Relaxed structures: amorphous Hf78La17Mg5 oxide

A learned potential made each cell by melting and quenching, and DFT then relaxed it at 0 K.

A cell of the glass, with its volume free (Hf27La6Mg2O65), relaxed in r2SCAN+rVV10:
100
Lattice="10.892 0 0 0 10.892 0 0 0 10.892" pbc="T T T"
O 7.793 1.715 0.115
O 9.39 8.643 0.087
O 10.448 0.338 0.222
O 10.454 6.139 0.157
La 2.337 6.418 0.23
O 3.692 10.107 0.545
O 8.452 4.129 0.688
Hf 3.255 3.012 0.812
O 5.923 8.009 0.755
O 6.602 10.524 0.775
O 5.384 3.09 0.89
Hf 10.481 4.146 1.071
O 1.77 4.344 1.339
La 6.503 5.768 1.409
La 1.408 10.602 1.517
O 1.287 7.99 1.606
Hf 6.67 1.56 1.789
Hf 10.287 7.512 1.803
Hf 8.102 9.602 1.787
Hf 4.986 9.4 1.883
O 8.246 7.537 2.157
O 2.8 1.689 2.273
O 10.034 9.615 2.419
O 10.197 2.87 2.729
O 10.254 5.514 2.695
O 5.189 0.419 2.89
O 7.941 0.455 2.959
O 4.761 5.48 2.975
O 3.973 8.28 3.156
O 6.671 9.189 3.213
O 7.03 2.879 3.356
O 7.449 5.271 3.457
O 1.073 0.102 3.826
Hf 8.88 3.936 3.864
O 10.441 7.79 3.988
Hf 3.642 1.179 4.132
Mg 0.392 2.009 4.245
O 3.961 3.204 4.272
Hf 5.735 4.23 4.289
O 2.346 5.695 4.252
Hf 0.407 6.03 4.399
Hf 4.019 6.794 4.508
La 7.823 7.482 4.518
Hf 10.418 9.824 4.479
Hf 6.757 10.777 4.736
O 0.536 3.976 4.976
O 8.539 9.761 5.098
O 9.31 5.512 5.243
O 5.934 6.269 5.172
O 5.299 1.228 5.324
O 2.077 1.881 5.393
O 3.309 10.433 5.396
O 9.046 3.083 5.695
Hf 2.558 3.9 5.652
O 5.979 9.203 5.746
O 10.499 0.727 5.777
O 6.318 3.581 6.086
O 3.175 7.787 6.087
O 0.618 9.212 6.069
O 3.933 5.209 6.224
Hf 1.618 0.081 6.383
O 0.539 6.343 6.365
O 7.245 0.793 6.804
Hf 10.44 4.489 6.84
Hf 4.341 9.286 6.848
Hf 9.1 1.562 7.038
La 7.018 5.402 7.233
Hf 5.354 2.147 7.303
O 3.504 2.969 7.429
Hf 1.428 7.766 7.421
O 1.547 4.363 7.506
O 4.422 0.316 7.756
O 10.654 2.694 7.805
O 2.468 9.522 7.789
O 5.192 6.728 7.892
O 9.322 5.596 8.084
O 1.577 0.827 8.27
Hf 3.808 5.14 8.315
O 8.231 2.87 8.59
O 5.621 4.101 8.559
O 10.625 8.031 8.638
O 9.326 0.243 8.664
O 2.44 6.677 8.758
Hf 1.581 2.769 8.869
O 7.624 8.203 8.977
O 4.85 9.189 9.04
La 6.906 10.689 9.157
O 5.838 1.76 9.272
Hf 3.175 10.633 9.469
Hf 9.122 6.907 9.57
Hf 5.78 7.468 9.638
Hf 10.504 9.843 9.708
O 2.874 4.089 9.879
O 7.277 5.817 9.9
Hf 6.983 3.373 10.011
Mg 9.558 1.801 10.096
O 1.519 9.644 10.138
O 2.731 1.575 10.388
O 0.17 3.052 10.377
O 4.548 6.044 10.433

A cell of the glass, with its volume free (Hf27La6Mg2O65), relaxed in r2SCAN+rVV10:
100
Lattice="10.9697 0 0 0 10.9697 0 0 0 10.9697" pbc="T T T"
Hf 8.552 2.67 0.102
O 10.424 7.561 0.079
O 9.171 4.663 0.151
O 6.788 3.891 0.426
O 3.818 4.66 0.444
Mg 8.393 9.677 0.414
O 6.35 9.82 0.462
O 2.896 8.838 0.833
Hf 7.695 5.786 1.025
O 1.803 1.691 1.107
O 4.702 1.636 1.337
O 5.087 7.471 1.287
Hf 3.029 10.918 1.283
Hf 10.916 0.482 1.43
O 10.17 2.478 1.426
O 7.316 1.466 1.465
O 0.779 5.095 1.476
Hf 5.092 3.744 1.632
O 7.878 7.877 1.577
La 2.832 6.39 1.846
O 9.769 9.771 1.929
Hf 1.343 3.375 2.188
Hf 10.039 7.741 2.268
O 6.21 5.327 2.484
O 9.224 5.919 2.464
Hf 6.192 8.613 2.457
O 4.604 10.264 2.523
O 1.626 10.544 2.641
O 3.114 4.014 2.744
O 0.994 7.947 2.699
Mg 8.776 2.072 2.906
O 7.223 10.223 2.94
Hf 5.922 0.89 3.051
O 10.208 0.852 3.404
O 5.703 2.924 3.387
O 8.351 3.723 3.574
O 3.452 7.666 3.68
O 0.31 3.367 3.86
O 9.284 8.346 4.1
Hf 2.024 9.052 4.055
Hf 8.96 10.375 4.071
O 7.694 1.141 4.337
Hf 9.883 4.883 4.275
O 6.381 7.817 4.347
Hf 6.666 4.433 4.364
O 0.287 6.18 4.64
O 5.017 0.93 4.855
O 4.968 5.372 5.135
O 8.121 5.765 5.248
Hf 4.681 7.336 5.194
O 1.631 10.839 5.174
O 3.904 9.344 5.618
La 0.093 1.836 5.658
Hf 8.153 7.847 5.719
O 10.1 10.59 5.742
O 1.438 8.308 5.837
O 7.531 9.854 5.767
Hf 3.368 0.465 5.949
O 6.59 3.074 6.007
Hf 6.777 0.818 6.14
O 10.135 4.047 6.184
O 2.456 2.161 6.519
La 4.358 3.728 6.806
La 0.762 6.194 6.802
O 9.868 8.138 6.835
Hf 0.499 9.725 6.918
O 4.906 7.46 7.142
O 8.367 1.423 7.186
O 5.105 0.25 7.301
La 8.285 3.955 7.62
O 2.847 5.387 7.57
O 7.736 7.228 7.591
O 2.512 10.557 7.628
Hf 4.25 9.332 7.747
O 0.059 0.579 8.047
O 6.109 4.82 8.124
O 10.19 5.892 8.706
Hf 6.119 6.686 8.7
O 0.349 8.604 8.659
Hf 9.174 0.637 8.873
Hf 9.283 7.753 8.86
O 3.73 3.117 9.012
O 5.752 8.894 9.016
La 2.048 1.565 9.204
O 3.044 8.645 9.224
O 9.488 2.681 9.296
O 8.733 9.631 9.352
Hf 3.106 4.999 9.566
O 7.254 1.45 9.686
O 1.283 3.96 9.802
O 4.507 6.62 9.875
O 7.638 6.734 10.12
O 1.794 6.495 10.412
Hf 1.353 8.551 10.373
O 4.079 10.9 10.396
Hf 0.03 5.333 10.521
Hf 4.612 8.58 10.654
O 9.433 0.566 10.95
Hf 5.92 0.705 10.886
O 1.165 10.539 10.901

A cell of the glass, with its volume free (Hf28La6MgO66), relaxed in r2SCAN+rVV10:
101
Lattice="10.9465 0 0 0 10.9465 0 0 0 10.9465" pbc="T T T"
O 2.297 0.092 0.042
La 10.787 0.829 0.343
O 6.932 2.341 0.403
O 4.647 4.339 0.442
O 6.453 8.256 0.604
O 1.144 8.731 0.679
O 8.437 0.104 0.827
O 2.056 2.566 1.078
O 5.135 0.204 1.188
La 8.324 4.011 1.465
O 2.493 5.188 1.474
Hf 8.178 8.953 1.476
Hf 3.263 1.021 1.707
Hf 0.742 4.207 1.732
O 10.198 5.573 1.754
O 5.198 6.273 1.839
Hf 6.941 0.887 1.889
O 10.505 2.643 2.149
O 9.921 8.418 2.296
O 2.986 9.936 2.426
Hf 4.153 4.64 2.457
O 4.615 2.603 2.563
O 0.347 0.091 2.732
Hf 1.065 9.128 2.691
O 7.421 10.201 2.941
O 7.618 7.405 3.012
O 7.405 2.339 3.091
O 0.767 7.224 3.526
O 2.73 1.168 3.64
Hf 9.583 6.647 3.572
Hf 5.681 6.975 3.643
O 1.447 3.917 3.663
O 8.605 4.839 3.737
Hf 0.66 1.841 3.835
O 3.562 6.111 3.9
O 5.132 8.837 3.87
O 5.726 4.746 3.958
Hf 5.786 2.569 4.306
Hf 3.769 10.26 4.333
Hf 1.72 5.795 4.607
O 5.388 0.635 4.779
O 1.839 9.593 4.77
O 9.922 2.153 4.87
La 7.573 9.328 5.078
O 10.515 5.541 5.242
O 9.21 7.759 5.221
Hf 9.055 3.878 5.536
O 7.121 3.182 5.712
O 6.12 6.947 5.655
O 1.363 1.769 5.813
O 4.522 3.352 5.761
O 2.046 4.765 6.247
Hf 5.916 4.909 6.244
O 1.508 7.147 6.291
O 3.995 9.493 6.252
Hf 2.751 2.961 6.575
O 8.039 5.351 6.786
Hf 10.324 7.05 6.793
Hf 1.896 9.08 6.754
O 8.383 10.7 6.84
O 4.246 5.949 7
O 10.799 9.052 6.956
La 10.439 0.811 7.13
Hf 5.009 7.857 7.237
O 6.585 9.107 7.296
La 5.78 0.443 7.406
O 9.75 3.1 7.378
O 3.626 1.375 7.453
Hf 2.318 5.997 7.981
O 0.208 5.527 8.056
O 3.199 8.038 8.124
O 6.076 4.487 8.239
O 8.894 7.46 8.223
O 1.674 10.332 8.387
O 2.552 3.852 8.461
Hf 8.402 9.446 8.616
O 6.739 1.963 8.746
Hf 7.637 5.848 8.741
O 6.011 7.186 8.981
Hf 10.537 3.75 9.091
O 9.571 0.038 9.217
Hf 2.697 1.014 9.165
O 0.876 1.961 9.157
O 1.161 7.59 9.156
O 4.159 10.367 9.252
O 6.894 10.377 9.589
O 9.177 5.146 9.793
O 3.42 5.851 9.782
Hf 5.866 3.292 9.912
Mg 8.07 1.202 9.975
Hf 2.348 9.001 9.971
O 4.031 2.311 10.102
O 9.492 2.611 10.472
Hf 2.815 4.02 10.504
O 0.807 4.529 10.62
O 6.792 5.164 10.588
O 8.941 8.629 10.552
La 10.565 6.983 10.66
Hf 5.369 9.736 10.722
Hf 5.125 6.479 10.781
O 3.984 8.244 10.851

A cell of the glass, with its volume free (Hf27La6Mg2O65), relaxed in r2SCAN+rVV10:
100
Lattice="10.8698 0 0 0 10.8698 0 0 0 10.8698" pbc="T T T"
O 2.606 4.647 0.235
Hf 7.77 10.156 0.191
O 10.774 5.344 0.416
La 4.592 9.253 0.435
O 8.614 8.345 0.561
O 6.465 3.105 0.719
O 0.497 7.797 0.7
O 6.092 0.371 0.781
O 5.977 6.989 0.813
O 2.964 7.591 1.022
O 8.157 5.406 1.07
O 10.824 10.553 1.071
Hf 1.663 6.109 1.31
Hf 2.124 2.724 1.354
O 0.043 2.336 1.591
Hf 6.031 4.973 1.552
O 8.479 0.523 1.679
Hf 9.855 4.047 1.707
Hf 1.47 9.407 1.664
Hf 7.571 7.497 2.124
Hf 6.908 1.705 2.161
O 1.184 4.36 2.42
O 6.461 9.124 2.366
O 1.936 0.806 2.522
O 4.265 5.379 2.498
O 8.435 2.903 2.635
O 3.515 9.344 2.751
O 3.546 2.682 2.904
Mg 3.821 7.268 2.863
O 9.152 7.661 3.2
La 10.346 0.804 3.324
O 6.089 3.578 3.29
O 1.899 6.672 3.297
O 6.888 6.047 3.375
O 0.505 9.318 3.493
O 9.773 4.783 3.652
O 6.402 0.741 3.885
Hf 5.307 9.791 3.95
Hf 4.265 4.168 4.119
Hf 2.695 1.339 4.332
Hf 7.873 4.004 4.368
Hf 0.804 5.155 4.385
O 4.84 7.838 4.526
O 8.969 10.381 4.7
O 1.49 2.976 4.772
Hf 9.82 8.53 4.793
O 9.17 2.446 5.013
La 2.156 8.8 5.113
O 3.851 10.674 5.084
O 1.178 0.378 5.31
O 0.129 6.841 5.258
O 2.745 5.125 5.441
O 5.268 5.361 5.415
Hf 6.645 6.982 5.424
O 6.482 9.555 5.573
Hf 7.544 0.607 5.681
O 3.898 2.689 5.667
O 6.896 2.743 5.788
O 7.875 5.353 5.814
O 8.394 7.828 6.025
O 0.18 4.41 6.388
O 0.151 9.022 6.58
Hf 2.094 3.449 6.75
Hf 9.799 2.792 6.868
Hf 3.986 6.03 6.903
O 9.258 0.819 7.037
O 3 7.77 6.999
O 6.076 0.73 7.112
Hf 0.308 0.019 7.177
Hf 5.469 2.65 7.154
La 9.592 6.195 7.196
O 5.817 7.164 7.322
O 0.754 2.111 7.486
La 4.903 9.639 7.527
O 2.425 10.39 7.745
O 5.016 4.573 7.904
O 2.553 4.994 8.123
O 3.402 2.458 8.199
O 8.797 3.864 8.151
O 6.358 2.674 8.994
O 10.611 7.251 8.995
La 1.789 8.309 9.048
O 0.452 0.006 9.198
O 4.487 0.082 9.432
Hf 2.554 0.783 9.386
O 8.021 6.098 9.399
O 4.17 7.637 9.381
Hf 6.059 6.961 9.511
Hf 3.788 4.056 9.59
O 8.698 0.337 9.807
Hf 7.665 3.962 9.845
O 6.544 8.919 9.773
Mg 5.466 1.576 10.309
O 5.534 5.006 10.325
O 1.307 2.072 10.398
Hf 9.671 6.854 10.641
Hf 10.332 1.163 10.709
O 3.73 2.341 10.804
O 9.152 3.025 10.767
O 2.42 10.065 10.786

A cell of the glass, with its volume free (Hf27La6Mg2O65), relaxed in r2SCAN+rVV10:
100
Lattice="11.0799 0 0 0 11.0799 0 0 0 11.0799" pbc="T T T"
Hf 1.845 6.291 0.013
O 9.323 1.37 0.185
O 5.809 3.117 0.265
Hf 7.862 10.71 0.265
Hf 4.818 5.011 0.37
O 0.842 2.398 0.501
Hf 7.734 2.727 0.54
O 3.201 3.89 0.558
O 6.276 6.787 0.573
O 9.037 7.355 0.554
Hf 5.331 8.593 0.591
O 3.72 9.73 0.877
Hf 0.036 0.587 1.044
O 3.648 6.716 0.99
Hf 2.852 2.092 1.371
O 7.825 4.498 1.593
O 0.77 5.678 1.577
O 7.072 9.379 1.574
O 9.542 10.26 1.654
O 7.38 1.061 1.873
O 1.755 0.121 1.988
Mg 0.247 3.736 1.986
O 4.267 1.04 2.324
O 5.126 5.058 2.327
Hf 8.569 8.158 2.307
O 10.267 1.699 2.629
O 1.839 3.017 2.835
O 4.96 8.488 2.765
O 2.341 8.083 2.854
Hf 3.314 10.02 2.894
Hf 4.052 6.729 3.018
O 10.371 7.882 3.18
Hf 5.96 1.157 3.338
O 7.562 6.78 3.251
Hf 9.19 0.243 3.416
Hf 6.856 4.872 3.43
Hf 0.92 6.732 3.358
O 6.02 2.955 4.047
O 0.019 4.937 4.005
O 2.669 5.522 3.988
O 8.32 9.348 4.184
O 5.066 10.68 4.254
O 5.531 5.918 4.602
O 7.788 0.977 4.705
Hf 1.568 3.512 4.719
O 8.247 4.068 4.724
O 10.463 10.595 4.707
O 2.467 10.121 4.963
O 3.863 7.636 5.087
La 6.23 8.355 5.068
Hf 10.043 8.465 5.238
O 0.817 7.589 5.286
O 2.364 1.811 5.353
O 10.937 2.924 5.595
O 9.177 6.74 5.649
Hf 9.882 4.887 5.66
Hf 3.906 5.689 5.799
Hf 7.684 2.581 6.101
La 4.106 0.557 6.309
La 0.533 0.763 6.291
O 2.437 4.407 6.278
Hf 2.38 8.585 6.274
Mg 8.257 10.655 6.253
O 6.478 10.181 6.661
O 5.982 2.234 6.91
O 9.467 9.297 6.954
O 8.835 1.179 7.213
O 8.768 3.954 7.249
O 4.882 4.906 7.339
O 0.091 5.267 7.294
O 3.021 6.754 7.376
O 3.837 9.467 7.379
O 6.047 7.677 7.462
O 1.084 9.109 7.723
O 2.016 0.712 8.058
Hf 2.043 5.063 8.157
Hf 5.673 9.562 8.376
Hf 5 6.439 8.605
O 4.804 0.281 8.671
O 2.726 3.286 8.675
O 10.721 2.542 8.82
Hf 9.967 4.543 8.804
La 10.294 8.36 9.015
La 5.092 2.459 9.124
Hf 9.335 1.064 9.203
O 9.01 6.29 9.195
Hf 1.518 1.975 9.543
La 2.606 9.935 9.636
O 3.373 5.695 9.738
O 4.562 8.221 9.697
O 8.986 10.221 9.718
O 0.716 5.123 9.774
O 6.148 5.246 9.773
O 7.382 1.408 9.928
O 0.315 0.188 10.112
O 6.406 9.789 10.308
O 8.76 3.971 10.377
O 1.214 7.991 10.409
O 3.067 1.235 10.602
Hf 7.939 5.874 10.904

A cell of the glass, with its volume free (Hf28La6MgO66), relaxed in r2SCAN+rVV10:
101
Lattice="11.0253 0 0 0 11.0253 0 0 0 11.0253" pbc="T T T"
O 6.349 3.06 0.169
La 3.971 3.159 0.203
O 10.548 10.444 0.332
O 10.519 4.967 0.453
O 3.088 6.221 0.583
O 9.182 2.343 0.817
O 5.787 6.914 0.819
La 6.864 9.144 0.847
O 1.53 3.112 0.978
Hf 7.363 1.715 1.218
Hf 0.21 8.832 1.23
O 7.787 5.239 1.616
O 2.304 9.03 1.655
O 0.698 6.869 1.793
O 9.194 8.431 1.817
O 5.197 10.358 1.949
Hf 3.199 10.917 1.868
O 4.992 4.302 2.111
O 7.859 10.973 2.287
O 3.656 2.04 2.425
Hf 2.702 7.001 2.392
O 1.438 0.7 2.498
Hf 6.141 5.897 2.524
La 9.773 5.474 2.743
Hf 1.656 2.675 2.988
O 2.21 5.075 3.035
O 6.286 1.86 3.119
O 4.596 7.26 3.119
O 10.728 3.382 3.193
O 0.129 9.23 3.305
Hf 9.086 9.775 3.341
Hf 5.85 10.968 3.738
Hf 4.785 3.184 3.789
O 3.684 10.616 3.899
O 7.405 6.682 4.104
O 7.251 9.564 4.244
Mg 0.855 10.993 4.197
O 9.867 0.299 4.418
O 5.341 5.144 4.375
O 2.404 7.24 4.535
O 8.491 4.037 4.61
O 2.941 3.34 4.666
Hf 9.825 2.389 4.772
O 0.053 6.053 4.786
O 0.822 1.867 4.861
Hf 1.932 5.19 5.053
Hf 0.489 8.082 5.091
Hf 4.508 6.942 5.153
O 9.513 8.865 5.282
O 1.638 9.703 5.484
O 5.204 0.594 5.557
O 5.13 8.803 5.554
Hf 6.993 4.838 5.693
Hf 7.32 8.079 5.686
O 5.744 3.185 5.785
Hf 3.594 10.15 5.948
O 8.392 1.328 6.093
O 3.439 5.767 6.383
O 6.086 6.591 6.387
Hf 9.355 10.602 6.527
O 10.163 3.093 6.618
O 8.584 6.966 6.812
O 1.386 4.452 6.871
O 0.692 7.332 6.943
O 0.018 0.221 7.175
O 3.187 0.647 7.218
Hf 5.019 1.829 7.167
La 1.36 2.093 7.257
O 7.645 9.522 7.264
La 10.228 5.368 7.397
O 7.757 4.373 7.473
O 3.147 9.032 7.689
Hf 8.542 2.54 7.794
O 3.645 3.036 8.069
Hf 2.97 4.943 8.22
O 5.243 10.939 8.231
O 6.671 1.941 8.339
O 10.23 9.108 8.346
Hf 1.386 8.341 8.488
O 8.938 0.606 8.58
Hf 8.423 7.885 8.658
Hf 7.078 10.94 8.992
O 2.621 6.808 9.134
O 9.456 3.513 9.315
Hf 3.615 10.444 9.302
O 9.44 6.379 9.353
O 6.654 7.025 9.369
O 1.593 10.178 9.377
Hf 10.708 10.859 9.446
O 0.431 1.686 9.526
O 1.421 4.464 9.551
O 4.565 5.026 9.553
O 7.981 9.387 9.935
Hf 4.708 6.949 10.172
O 4.561 8.977 10.232
La 7.674 4.895 10.311
O 0.6 7.863 10.407
O 6.756 0.396 10.873
O 3.511 0.63 10.945
Hf 10.817 3.041 10.892
Hf 1.146 5.999 10.88
